Relaxed point defects in NdAlO3 (I4/mcm)

Each is one defect in a periodic cell, named by the atoms that it adds and removes. Nearby atoms may have rearranged, and its site needn't be the most stable one. Unless it was free, the lattice is the bulk crystal's, which may come from another functional.

One interstitial K atom (Al16KNd16O48, charge +1), loosely relaxed in r2SCAN:
81
Lattice="-10.5851 0 0 0 -10.5851 0 -5.2926 -5.2926 7.5588" pbc="T T T"
Al -5.269 -10.584 0.019
Al -0.056 -10.584 0.023
Al -7.952 -7.894 0.024
Al -7.953 -2.682 0.018
O -1.499 -9.406 0.141
O -6.498 -6.728 0.058
O -9.13 -6.451 0.124
O -6.787 -4.134 0.136
O -1.223 -1.452 0.057
O -3.816 -1.163 0.121
O -4.116 -9.122 0.179
O -9.414 -3.836 0.179
K -2.657 -5.299 0.537
Nd -10.64 -7.896 1.756
Nd -5.293 -2.658 1.763
O -10.513 -10.654 1.876
Nd -7.96 -10.575 1.888
O -5.475 -10.637 1.874
Nd -2.643 -10.596 1.869
O -7.9 -8.008 1.877
Nd -5.28 -7.909 1.936
O -2.639 -7.619 1.882
O -10.912 -5.323 1.882
Nd -7.945 -5.311 1.87
O -5.054 -5.341 1.885
O -2.62 -2.891 1.885
Nd -10.623 -2.669 1.936
O -7.916 -2.463 1.874
Nd -2.658 -5.298 2.894
O -4.136 -12.07 3.616
O -3.834 -9.402 3.576
O -11.768 -9.077 3.603
O -9.462 -6.768 3.619
O -9.135 -4.118 3.578
O -6.468 -3.814 3.599
O -12.096 -11.744 3.7
Al -10.64 -10.58 3.728
Al -5.274 -10.583 3.737
O -9.123 -9.415 3.73
Al -7.959 -7.897 3.728
O -6.794 -6.441 3.701
Al -7.955 -2.677 3.738
Al -13.255 -13.148 3.822
Al -13.247 -8.025 3.822
Al -10.515 -5.29 3.823
Al -5.392 -5.281 3.822
O -9.432 -12.062 3.881
O -6.779 -11.758 3.874
O -6.476 -9.106 3.863
O -4.122 -6.751 3.932
O -11.784 -3.828 3.92
O -3.933 -4.02 4.12
O -12.007 -6.531 4.201
Nd -7.981 -10.551 5.365
Nd -5.334 -13.208 5.538
O -7.908 -13.504 5.605
O -5.044 -10.617 5.604
O -10.763 -10.443 5.593
Nd -10.587 -7.953 5.554
O -8.084 -7.786 5.593
Nd -10.625 -13.261 5.731
O -13.233 -13.087 5.7
Nd -13.217 -10.613 5.709
O -13.33 -8.177 5.693
Nd -5.275 -7.914 5.732
Nd -7.929 -5.326 5.709
O -5.465 -5.29 5.698
O -10.375 -5.196 5.695
Nd -13.263 -5.264 5.962
O -9.319 -11.947 7.068
O -6.589 -9.216 7.08
O -6.402 -12.135 7.311
O -9.526 -9.011 7.398
O -11.78 -6.757 7.387
O -12.052 -14.683 7.516
O -14.706 -14.416 7.503
Al -7.963 -13.273 7.478
Al -10.634 -10.581 7.481
Al -5.266 -10.573 7.479
Al -7.955 -7.904 7.482
O -14.44 -6.485 7.494

One interstitial K atom (Al16KNd16O48, charge -1), loosely relaxed in r2SCAN:
81
Lattice="-10.5851 0 0 0 -10.5851 0 -5.2926 -5.2926 7.5588" pbc="T T T"
O -9.043 -1.135 0
O -3.742 -6.369 0.131
O -1.554 -4.183 0.108
Nd -5.222 -7.955 1.844
Nd -3.39 -4.54 1.842
Nd -10.551 -2.694 1.843
Nd -7.852 -10.656 1.868
O -10.556 -10.584 1.854
Nd -2.639 -10.598 1.88
O -5.238 -10.534 1.865
O -2.71 -8.258 1.879
Nd -10.291 -8.225 1.88
O -7.913 -7.978 1.853
K -1.664 -6.259 1.889
Nd -7.911 -5.278 1.879
O -10.252 -5.177 1.879
O -5.524 -5.187 1.881
O -7.958 -2.704 1.866
Nd -5.519 -2.404 1.897
O -2.7 -2.413 1.882
O -4.083 -6.711 3.633
O -9.444 -12.109 3.727
O -6.402 -9.066 3.75
O -11.787 -3.835 3.664
Al -7.962 -13.231 3.807
Al -13.215 -13.146 3.826
O -12.053 -11.722 3.777
O -6.776 -11.732 3.786
Al -10.553 -10.621 3.777
Al -5.278 -10.545 3.804
O -9.047 -9.464 3.75
O -3.802 -9.423 3.837
O -11.689 -9.118 3.801
Al -13.216 -7.984 3.804
Al -7.888 -7.956 3.773
O -9.391 -6.82 3.764
O -6.783 -6.456 3.771
Al -10.52 -5.287 3.805
Al -5.362 -5.29 3.826
O -9.078 -4.124 3.844
O -4.124 -12.01 3.858
O -6.495 -3.799 3.891
O -3.893 -4.026 3.983
O -11.958 -6.546 4.126
Nd -10.571 -13.246 5.62
Nd -5.261 -13.236 5.62
Nd -13.231 -10.577 5.618
O -13.338 -7.957 5.647
O -7.889 -7.957 5.649
Nd -10.59 -7.907 5.611
Nd -5.264 -7.939 5.619
Nd -7.932 -5.283 5.622
O -10.516 -5.197 5.649
O -13.121 -13.205 5.66
O -8.001 -13.146 5.678
O -10.526 -10.645 5.653
Nd -7.909 -10.602 5.724
O -5.337 -10.53 5.676
O -5.273 -5.41 5.657
Nd -13.205 -5.31 5.682
O -6.294 -12.213 7.416
O -12.138 -9.461 7.441
O -11.729 -6.779 7.422
O -12.077 -14.757 7.529
O -6.794 -14.805 7.464
O -14.695 -14.397 7.457
O -9.463 -14.32 7.484
Al -7.923 -13.289 7.524
Al -13.162 -13.231 7.514
O -14.287 -11.712 7.492
Al -15.802 -10.581 7.525
Al -10.659 -10.588 7.482
O -14.772 -9.043 7.478
O -9.515 -8.993 7.485
Al -13.256 -7.952 7.496
Al -7.918 -7.851 7.483
O -6.379 -6.852 7.542
O -9.044 -6.37 7.471
Al -10.554 -5.253 7.497
Al -5.276 -5.345 7.513
O -11.656 -12.128 7.552

One interstitial K atom (Al16KNd16O48, atomic moments summing to 0.8 μB), loosely relaxed in r2SCAN:
81
Lattice="-10.5851 0 0 0 -10.5851 0 -5.2926 -5.2926 7.5588" pbc="T T T"
O -6.366 -6.834 0.001
O -1.558 -4.187 0.105
O -9.045 -1.134 0.057
O -3.739 -6.368 0.157
Nd -5.206 -7.941 1.844
Nd -3.38 -4.549 1.837
Nd -10.57 -2.711 1.841
Nd -7.873 -10.627 1.873
O -5.245 -10.552 1.862
Nd -2.634 -10.597 1.872
O -10.589 -10.542 1.854
O -2.687 -8.276 1.878
Nd -10.308 -8.203 1.869
O -7.935 -7.976 1.852
K -1.654 -6.265 1.911
Nd -7.922 -5.287 1.869
O -10.255 -5.177 1.878
O -5.514 -5.18 1.88
O -7.922 -2.726 1.863
Nd -5.497 -2.424 1.902
O -2.669 -2.434 1.88
O -4.07 -6.702 3.606
O -9.437 -12.103 3.673
O -9.049 -9.464 3.728
O -6.409 -9.073 3.729
O -11.791 -3.845 3.67
Al -13.209 -13.151 3.827
Al -7.961 -13.231 3.799
O -4.119 -12.013 3.845
O -12.051 -11.723 3.779
O -6.775 -11.735 3.752
Al -10.554 -10.619 3.777
Al -5.28 -10.547 3.795
O -3.806 -9.422 3.834
O -11.697 -9.118 3.837
Al -13.221 -7.985 3.811
Al -7.891 -7.955 3.77
O -9.394 -6.815 3.765
O -6.78 -6.458 3.765
Al -10.517 -5.281 3.81
Al -5.356 -5.293 3.828
O -9.076 -4.12 3.844
O -6.494 -3.806 3.912
O -3.896 -4.021 3.975
O -11.953 -6.55 4.141
Nd -10.569 -13.242 5.608
Nd -5.251 -13.239 5.628
Nd -13.238 -10.579 5.615
O -7.904 -7.97 5.647
Nd -10.584 -7.906 5.618
Nd -5.27 -7.944 5.608
Nd -7.932 -5.286 5.619
O -13.123 -13.207 5.661
O -8.019 -13.113 5.671
O -10.485 -10.659 5.652
Nd -7.91 -10.603 5.735
O -5.346 -10.537 5.668
O -13.367 -7.933 5.653
O -5.243 -5.432 5.658
Nd -13.217 -5.306 5.688
O -10.508 -5.197 5.656
O -6.794 -14.796 7.433
O -6.301 -12.206 7.42
O -12.134 -9.461 7.416
O -11.73 -6.778 7.45
Al -10.552 -15.835 7.502
O -12.08 -14.756 7.547
O -14.697 -14.398 7.473
O -9.465 -14.314 7.49
Al -7.925 -13.282 7.521
Al -13.164 -13.228 7.514
O -14.297 -11.714 7.49
Al -15.81 -10.58 7.522
Al -10.657 -10.591 7.478
O -14.776 -9.042 7.481
O -9.52 -8.986 7.502
Al -13.258 -7.955 7.501
Al -7.915 -7.85 7.481
O -6.379 -6.849 7.543
O -9.042 -6.372 7.48
Al -5.28 -5.343 7.512
